Relaxed structures: P4/nmm HfSiS(001) on P4132 Mo3Al2C(100)

4 cells of HfSiS(001) on 1 of Mo3Al2C(100), with [010] along [010]; the film is strained by −2.6% and −2.6% in the plane and +2.9% along its normal. The learned potential PET-MAD placed the film on the substrate, for up to three pairs of terminations. DFT then relaxed up to 6 Å on each side of the interface, with the rest of the substrate held and the rest of the film rigid, and the same atoms of each slab alone.

The interface (14 Al, 7 C, 16 Hf, 21 Mo, 16 S and 16 Si atoms), relaxed in r2SCAN+rVV10:
90
Lattice="6.8465 0 0 0 6.8465 0 0 0 40.32" pbc="T T F"
Al 5.692 1.255 6.617
Mo 3.247 2.55 6.653
C 4.316 4.152 6.953
Al 0.597 3.223 7.212
Mo 1.369 0.498 7.34
Mo 5.711 5.453 7.569
Mo 2.709 4.857 8.158
Al 3.886 0.49 8.268
C 0.84 5.828 8.498
Mo 4.859 3.079 8.803
Al 2.159 2.248 9.12
Mo 6.521 0.754 9.281
Mo 0.316 4.384 9.865
Al 4.653 5.634 10.006
C 6.094 2.552 10.376
Mo 2.025 6.55 10.395
Al 2.97 3.92 10.8
Mo 4.305 1.396 10.969
Mo 0.875 2.063 11.582
Al 6.389 6.389 11.7
C 2.567 0.856 12.099
Mo 5.467 3.755 12.099
Al 1.241 4.677 12.499
Mo 3.812 6.057 12.65
Mo 3.122 2.554 13.297
Al 5.667 1.25 13.44
C 4.258 4.415 13.82
Mo 1.459 0.314 13.884
Al 0.549 2.944 14.235
Mo 6.176 5.406 14.365
Mo 2.401 4.798 14.897
Al 3.978 0.415 15.143
Mo 4.925 3.198 15.347
C 0.78 5.95 15.806
Mo 6.641 1.009 15.996
Al 2.241 2.144 15.967
Mo 0.404 3.962 16.846
Al 5.18 5.745 16.94
C 5.903 2.51 17.164
Mo 2.229 6.5 17.245
Al 3.156 4.056 17.317
Mo 4.242 1.501 17.595
S 0.704 3.33 19.245
S 0.711 6.727 19.203
S 4.086 6.694 19.347
S 4.078 3.253 19.369
Hf 5.854 4.987 20.236
Hf 2.375 1.551 20.291
Hf 5.827 1.58 20.273
Hf 2.355 5.015 20.265
Si 0.678 1.573 22.43
Si 4.104 1.574 22.426
Si 2.386 3.286 22.431
Si 5.817 3.289 22.413
Si 0.675 5 22.418
Si 4.102 4.997 22.407
Si 2.391 6.709 22.432
Si 5.816 6.707 22.41
Hf 0.679 3.286 24.589
Hf 4.102 3.286 24.589
Hf 0.679 6.709 24.589
Hf 4.102 6.709 24.589
S 2.39 1.575 25.533
S 5.814 1.575 25.533
S 2.39 4.998 25.533
S 5.814 4.998 25.533
S 0.68 3.287 27.551
S 4.103 3.287 27.551
S 0.68 6.71 27.551
S 4.103 6.71 27.551
Hf 2.392 1.575 28.496
Hf 5.815 1.575 28.496
Hf 2.392 4.998 28.496
Hf 5.815 4.998 28.496
Si 0.68 1.574 30.637
Si 4.103 1.574 30.637
Si 2.392 3.286 30.635
Si 5.815 3.286 30.635
Si 0.68 4.997 30.637
Si 4.103 4.997 30.637
Si 2.392 6.709 30.635
Si 5.815 6.709 30.635
Hf 0.685 3.284 32.763
Hf 4.108 3.284 32.763
Hf 0.685 6.708 32.763
Hf 4.108 6.708 32.763
S 2.396 1.572 33.78
S 5.819 1.572 33.78
S 2.396 4.996 33.78
S 5.819 4.996 33.78

The strained slab of P4/nmm HfSiS(001) alone (16 Hf, 16 S and 16 Si atoms), relaxed in r2SCAN+rVV10:
48
Lattice="6.8465 0 0 0 6.8465 0 0 0 28" pbc="T T F"
S 0.693 3.287 6.701
S 4.116 3.287 6.7
S 0.693 6.711 6.7
S 4.116 6.711 6.7
Hf 2.404 1.576 7.727
Hf 5.828 1.576 7.727
Hf 2.404 4.999 7.727
Hf 5.828 4.999 7.727
Si 0.693 1.576 9.883
Si 4.116 1.576 9.883
Si 2.404 3.287 9.883
Si 5.827 3.287 9.883
Si 0.693 4.999 9.883
Si 4.116 4.999 9.883
Si 2.404 6.711 9.883
Si 5.827 6.711 9.883
Hf 0.693 3.287 12.051
Hf 4.116 3.287 12.051
Hf 0.693 6.711 12.051
Hf 4.116 6.711 12.051
S 2.404 1.576 12.995
S 5.827 1.576 12.995
S 2.404 4.999 12.995
S 5.827 4.999 12.995
S 0.693 3.288 15.013
S 4.117 3.288 15.013
S 0.693 6.711 15.013
S 4.117 6.711 15.013
Hf 2.405 1.576 15.958
Hf 5.828 1.576 15.958
Hf 2.405 4.999 15.958
Hf 5.828 4.999 15.958
Si 0.693 1.575 18.099
Si 4.116 1.575 18.099
Si 2.406 3.287 18.097
Si 5.829 3.287 18.097
Si 0.693 4.999 18.099
Si 4.116 4.999 18.099
Si 2.406 6.71 18.097
Si 5.829 6.71 18.097
Hf 0.698 3.286 20.225
Hf 4.122 3.286 20.225
Hf 0.698 6.709 20.225
Hf 4.122 6.709 20.225
S 2.41 1.574 21.242
S 5.833 1.574 21.242
S 2.41 4.997 21.242
S 5.833 4.997 21.242

The interface (14 Al, 7 C, 16 Hf, 21 Mo, 16 S and 16 Si atoms), relaxed in r2SCAN+rVV10:
90
Lattice="6.8465 0 0 0 6.8465 0 0 0 40.96" pbc="T T F"
Al 2.289 1.862 6.761
Mo 6.739 0.859 7.103
Al 4.651 5.839 7.451
Mo 0.247 4.286 7.597
C 5.948 2.663 7.864
Mo 1.985 6.47 8.245
Al 2.976 3.885 8.251
Mo 4.394 1.456 8.572
Mo 0.742 2.014 9.242
Al 6.348 6.327 9.341
C 2.567 0.933 9.686
Mo 5.465 3.733 9.721
Al 1.282 4.637 10.113
Mo 3.78 6.05 10.278
Mo 3.1 2.554 10.893
Al 5.604 1.244 11.046
Mo 1.384 0.321 11.425
C 4.258 4.28 11.402
Al 0.454 2.965 11.839
Mo 5.954 5.47 11.983
Mo 2.567 4.803 12.602
Al 3.881 0.457 12.727
C 0.877 5.992 13.136
Mo 4.796 3.115 13.165
Al 2.185 2.183 13.524
Mo 6.53 0.845 13.699
Mo 0.339 4.266 14.316
Al 4.641 5.633 14.485
C 5.999 2.509 14.864
Mo 1.967 6.534 14.896
Al 2.913 3.903 15.244
Mo 4.184 1.403 15.318
Mo 0.927 2.108 15.98
Al 6.368 6.253 16.238
Mo 5.292 3.722 16.387
C 2.57 0.875 16.553
Al 1.323 4.565 17.137
Mo 3.781 6.108 17.18
C 3.488 4.138 17.458
Al 5.729 1.401 17.758
Mo 3.223 2.226 18.003
Mo 1.296 0.303 18.059
S 1.353 2.188 19.828
S 4.702 5.636 19.786
S 1.263 5.597 19.926
S 4.713 2.196 19.969
Hf 3.009 0.46 20.864
Hf 6.433 0.454 20.865
Hf 3.036 3.909 20.901
Hf 6.415 3.92 20.902
Si 1.3 0.478 23.03
Si 4.718 0.47 23.039
Si 3.008 2.183 23.034
Si 6.435 2.181 23.022
Si 1.301 3.894 23.025
Si 4.719 3.903 23.04
Si 3.008 5.613 23.044
Si 6.427 5.612 23.031
Hf 1.297 2.186 25.201
Hf 4.72 2.186 25.201
Hf 1.297 5.609 25.201
Hf 4.72 5.609 25.201
S 3.008 0.475 26.146
S 6.432 0.475 26.146
S 3.008 3.898 26.146
S 6.432 3.898 26.146
S 1.298 2.187 28.163
S 4.721 2.187 28.163
S 1.298 5.61 28.163
S 4.721 5.61 28.163
Hf 3.009 0.475 29.109
Hf 6.433 0.475 29.109
Hf 3.009 3.898 29.109
Hf 6.433 3.898 29.109
Si 1.297 0.474 31.249
Si 4.721 0.474 31.249
Si 3.01 2.186 31.248
Si 6.433 2.186 31.248
Si 1.297 3.897 31.249
Si 4.721 3.897 31.249
Si 3.01 5.609 31.248
Si 6.433 5.609 31.248
Hf 1.303 2.184 33.376
Hf 4.726 2.184 33.376
Hf 1.303 5.607 33.376
Hf 4.726 5.607 33.376
S 3.014 0.472 34.393
S 6.437 0.472 34.393
S 3.014 3.896 34.393
S 6.437 3.896 34.393

The interface (14 Al, 7 C, 16 Hf, 21 Mo, 16 S and 16 Si atoms), relaxed in r2SCAN+rVV10:
90
Lattice="6.8465 0 0 0 6.8465 0 0 0 40.96" pbc="T T F"
C 4.33 4.23 6.788
Mo 1.5 0.388 6.998
Al 0.253 2.833 6.976
Mo 5.888 5.295 7.25
Mo 2.732 4.867 7.749
Al 4.029 0.559 7.812
C 0.856 5.922 8.279
Mo 4.791 3.133 8.549
Al 2.182 2.234 8.689
Mo 6.521 0.841 8.856
Mo 0.34 4.337 9.5
Al 4.65 5.667 9.642
Mo 2.036 6.544 10.029
C 6.063 2.545 10.078
Al 2.956 3.916 10.432
Mo 4.283 1.361 10.62
Mo 0.88 2.046 11.224
Al 6.393 6.389 11.352
Mo 5.467 3.761 11.732
C 2.566 0.843 11.752
Al 1.254 4.678 12.138
Mo 3.755 5.991 12.263
Mo 3.083 2.611 12.908
Al 5.608 1.259 13.053
Mo 1.416 0.315 13.498
C 4.281 4.306 13.471
Al 0.488 2.941 13.823
Mo 6.016 5.483 13.967
Mo 2.543 4.788 14.647
Al 3.93 0.493 14.787
Mo 4.817 3.105 15.125
C 0.772 5.991 15.232
Al 2.236 2.245 15.607
Mo 6.513 0.998 15.682
Mo 0.288 4.105 16.241
Al 4.671 5.623 16.512
Mo 2.142 6.606 16.617
C 5.849 2.594 16.934
Al 2.662 3.997 17.543
Mo 4.135 1.661 17.625
Mo 0.799 1.875 17.932
Al 6.784 6.15 17.891
S 2.61 1.671 19.667
S 2.55 5.113 19.731
S 5.944 1.721 19.76
S 5.965 5.147 19.805
Hf 0.845 3.422 20.732
Hf 4.244 3.418 20.725
Hf 0.839 6.841 20.749
Hf 4.256 6.828 20.745
Si 0.84 1.709 22.886
Si 4.257 1.706 22.887
Si 2.549 3.414 22.884
Si 5.969 3.418 22.878
Si 0.838 5.128 22.897
Si 4.259 5.126 22.893
Si 2.549 6.841 22.884
Si 5.972 6.842 22.89
Hf 2.549 1.706 25.056
Hf 5.972 1.706 25.056
Hf 2.549 5.129 25.056
Hf 5.972 5.129 25.056
S 0.837 3.417 26
S 4.26 3.417 26
S 0.837 6.841 26
S 4.26 6.841 26
S 2.549 1.706 28.018
S 5.973 1.706 28.018
S 2.549 5.129 28.018
S 5.973 5.129 28.018
Hf 0.838 3.418 28.963
Hf 4.261 3.418 28.963
Hf 0.838 6.841 28.963
Hf 4.261 6.841 28.963
Si 0.838 1.705 31.102
Si 4.262 1.705 31.102
Si 2.549 3.417 31.104
Si 5.972 3.417 31.104
Si 0.838 5.129 31.102
Si 4.262 5.129 31.102
Si 2.549 6.84 31.104
Si 5.972 6.84 31.104
Hf 2.554 1.704 33.23
Hf 5.978 1.704 33.23
Hf 2.554 5.127 33.23
Hf 5.978 5.127 33.23
S 0.842 3.415 34.248
S 4.266 3.415 34.248
S 0.842 6.838 34.248
S 4.266 6.838 34.248
